Relaxed structures from a DFT study of C2H5 adsorbed on Si-terminated ZrSi2(021) (axes c < a < b)

They can include metastable forms and reference structures, such as a clean host or a free molecule. Learned potentials proposed many of the starting structures, and made any amorphous part.

A slab (C2H5Si36Zr18), relaxed in rev-vdW-DF2 with the first 30 atoms held:
61
Lattice="9.9472 0 0 -3.7619 9.2084 0 0 0 25" pbc="T T F"
Si 2.498 0.55 6
Si 4.559 3.619 6
Si 6.621 6.689 6
Si 7.399 1.712 6.352
Si -0.487 4.781 6.352
Si 1.575 7.851 6.352
Zr 9.669 0.187 7.045
Zr 1.783 3.256 7.045
Zr 3.845 6.326 7.045
Zr 4.782 1.242 7.301
Zr 6.844 4.311 7.301
Zr -1.041 7.381 7.301
Si -0.833 2.787 7.994
Si 1.229 5.856 7.994
Si 3.291 8.926 7.994
Si 2.007 0.879 8.345
Si 4.068 3.949 8.345
Si 6.13 7.018 8.345
Si 5.917 2.707 9.291
Si -1.969 5.777 9.291
Si 0.093 8.846 9.291
Si 8.756 0.8 9.642
Si 0.871 3.869 9.642
Si 2.932 6.939 9.642
Zr 3.141 2.345 10.335
Zr 5.202 5.414 10.335
Zr -2.683 8.484 10.335
Zr 6.14 0.33 10.591
Zr 8.202 3.4 10.591
Zr 0.316 6.469 10.591
Si 0.506 1.876 11.272
Si 2.567 4.957 11.262
Si 4.638 8.03 11.272
Si 5.426 3.037 11.646
Si -2.476 6.126 11.662
Si -0.422 9.184 11.662
Si 7.24 1.819 12.595
Si -0.643 4.89 12.584
Si 1.416 7.954 12.584
Si 2.253 2.909 13
Si 4.346 6.024 13.013
Si -3.541 9.069 13.001
Zr 4.578 1.362 13.631
Zr 6.652 4.457 13.633
Zr -1.247 7.52 13.647
Zr 1.679 5.554 13.826
Zr -0.381 2.481 13.861
Zr 3.748 8.624 13.861
Si 3.946 4.02 14.408
Si 1.827 0.982 14.546
Si 5.978 7.158 14.536
Si 7.034 1.958 14.934
Si -0.845 5.014 14.922
Si 1.226 8.091 14.924
H 2.167 5.182 15.997
C 3.059 4.49 16.066
H 2.61 3.546 16.421
H 4.403 6.059 16.789
C 3.984 5.1 17.126
H 4.826 4.425 17.34
H 3.437 5.277 18.066

A slab (C2H5Si36Zr18), relaxed in rev-vdW-DF2 with the first 30 atoms held:
61
Lattice="9.9472 0 0 -3.7619 9.2084 0 0 0 25" pbc="T T F"
Si 2.498 0.55 6
Si 4.559 3.619 6
Si 6.621 6.689 6
Si 7.399 1.712 6.352
Si -0.487 4.781 6.352
Si 1.575 7.851 6.352
Zr 9.669 0.187 7.045
Zr 1.783 3.256 7.045
Zr 3.845 6.326 7.045
Zr 4.782 1.242 7.301
Zr 6.844 4.311 7.301
Zr -1.041 7.381 7.301
Si -0.833 2.787 7.994
Si 1.229 5.856 7.994
Si 3.291 8.926 7.994
Si 2.007 0.879 8.345
Si 4.068 3.949 8.345
Si 6.13 7.018 8.345
Si 5.917 2.707 9.291
Si -1.969 5.777 9.291
Si 0.093 8.846 9.291
Si 8.756 0.8 9.642
Si 0.871 3.869 9.642
Si 2.932 6.939 9.642
Zr 3.141 2.345 10.335
Zr 5.202 5.414 10.335
Zr -2.683 8.484 10.335
Zr 6.14 0.33 10.591
Zr 8.202 3.4 10.591
Zr 0.316 6.469 10.591
Si 0.507 1.887 11.29
Si 2.576 4.96 11.274
Si 4.63 8.02 11.273
Si -0.399 9.174 11.635
Si 5.406 3.062 11.655
Si -2.488 6.115 11.659
Si 7.237 1.824 12.574
Si -0.649 4.885 12.576
Si 1.416 7.956 12.592
Si 2.273 2.943 13.038
Si 4.335 5.999 13.004
Si -3.563 9.059 13.052
Zr 4.593 1.381 13.596
Zr 6.627 4.456 13.645
Zr -1.242 7.502 13.611
Zr -0.416 2.5 13.831
Zr 1.68 5.555 13.866
Zr 3.736 8.623 13.86
Si 1.928 0.947 14.434
Si 3.91 4.089 14.537
Si 5.941 7.118 14.548
Si 7.011 1.948 14.904
Si -0.85 5.035 14.91
Si 1.191 8.111 14.928
C 1.72 1.223 16.332
H -0.045 2.538 16.346
H 9.537 0.795 16.589
H 2.44 2.022 16.584
H 2.077 0.309 16.835
C 0.317 1.591 16.806
H 0.284 1.788 17.891

A slab (C2H5Si36Zr18), relaxed in rev-vdW-DF2 with the first 30 atoms held:
61
Lattice="9.9472 0 0 -3.7619 9.2084 0 0 0 25" pbc="T T F"
Si 2.498 0.55 6
Si 4.559 3.619 6
Si 6.621 6.689 6
Si 7.399 1.712 6.352
Si -0.487 4.781 6.352
Si 1.575 7.851 6.352
Zr 9.669 0.187 7.045
Zr 1.783 3.256 7.045
Zr 3.845 6.326 7.045
Zr 4.782 1.242 7.301
Zr 6.844 4.311 7.301
Zr -1.041 7.381 7.301
Si -0.833 2.787 7.994
Si 1.229 5.856 7.994
Si 3.291 8.926 7.994
Si 2.007 0.879 8.345
Si 4.068 3.949 8.345
Si 6.13 7.018 8.345
Si 5.917 2.707 9.291
Si -1.969 5.777 9.291
Si 0.093 8.846 9.291
Si 8.756 0.8 9.642
Si 0.871 3.869 9.642
Si 2.932 6.939 9.642
Zr 3.141 2.345 10.335
Zr 5.202 5.414 10.335
Zr -2.683 8.484 10.335
Zr 6.14 0.33 10.591
Zr 8.202 3.4 10.591
Zr 0.316 6.469 10.591
Si 0.507 1.881 11.273
Si 2.569 4.957 11.29
Si 4.638 8.029 11.274
Si 5.424 3.035 11.636
Si -2.479 6.132 11.655
Si -0.426 9.185 11.659
Si 7.239 1.817 12.592
Si -0.649 4.893 12.573
Si 1.413 7.955 12.576
Si 4.335 6.012 13.037
Si -3.55 9.068 13.004
Si 2.26 2.92 13.052
Zr 4.581 1.363 13.612
Zr 6.655 4.451 13.596
Zr -1.258 7.526 13.645
Zr 1.646 5.57 13.829
Zr -0.387 2.484 13.86
Zr 3.741 8.625 13.865
Si 3.99 4.018 14.435
Si 1.817 0.979 14.549
Si 5.973 7.159 14.537
Si 7.015 1.972 14.928
Si -0.874 5.018 14.903
Si 1.212 8.103 14.911
C 3.783 4.301 16.333
H 1.995 5.586 16.35
H 1.661 3.839 16.601
H 4.49 5.114 16.577
H 4.159 3.397 16.838
C 2.376 4.647 16.812
H 2.347 4.848 17.896
